Relaxed structures from a DFT study of gaseous Zr(NEt2); name: (diethylamido)zirconium

They can include metastable forms and fragments. An ion may have rearranged or come apart. Learned potentials proposed many of the starting structures.

The neutral form of Zr(NEt2) (4 C, 10 H, 1 N and 1 Zr atoms, doublet), relaxed in ωB97X-D3(BJ):
16
pbc="F F F"
Zr 0.705 -2.532 -1.494
C -0.321 1.418 -1.347
C 0.763 0.421 -0.944
N 0.247 -0.877 -0.521
C -0.623 -0.913 0.649
C 0.044 -0.428 1.934
H -0.962 0.993 -2.136
H -0.963 1.691 -0.495
H 0.135 2.345 -1.729
H 1.403 0.853 -0.153
H 1.433 0.244 -1.806
H -1.547 -0.336 0.458
H -0.951 -1.961 0.784
H 0.311 0.639 1.878
H -0.637 -0.555 2.791
H 0.964 -1.001 2.131

The cation of Zr(NEt2) (4 C, 10 H, 1 N and 1 Zr atoms, charge +1, triplet), relaxed in ωB97X-D3(BJ):
16
pbc="F F F"
Zr 1.021 0.26 2.309
C 0.075 2.403 -0.313
C 0.001 0.923 -0.651
N 0.428 0.121 0.49
C 0.526 -1.333 0.333
C -0.797 -2.045 0.083
H 1.108 2.706 -0.073
H -0.257 3.012 -1.166
H -0.581 2.649 0.539
H 0.649 0.683 -1.512
H -1.029 0.642 -0.927
H 1.278 -1.582 -0.435
H 0.974 -1.752 1.285
H -1.533 -1.802 0.864
H -0.648 -3.135 0.065
H -1.215 -1.751 -0.891

The anion of Zr(NEt2) (4 C, 10 H, 1 N and 1 Zr atoms, charge -1, triplet), relaxed in ωB97X-D3(BJ):
16
pbc="F F F"
Zr -0.241 -2.461 -1.88
C 1.807 0.828 -0.396
C 0.489 0.425 -1.069
N -0.072 -0.826 -0.604
C -0.529 -0.845 0.769
C -1.719 0.076 1.07
H 1.675 1.018 0.682
H 2.549 0.021 -0.508
H 2.218 1.749 -0.848
H 0.675 0.317 -2.156
H -0.231 1.267 -0.979
H -0.829 -1.886 1
H 0.291 -0.611 1.483
H -2.559 -0.161 0.396
H -2.061 -0.048 2.113
H -1.462 1.139 0.928
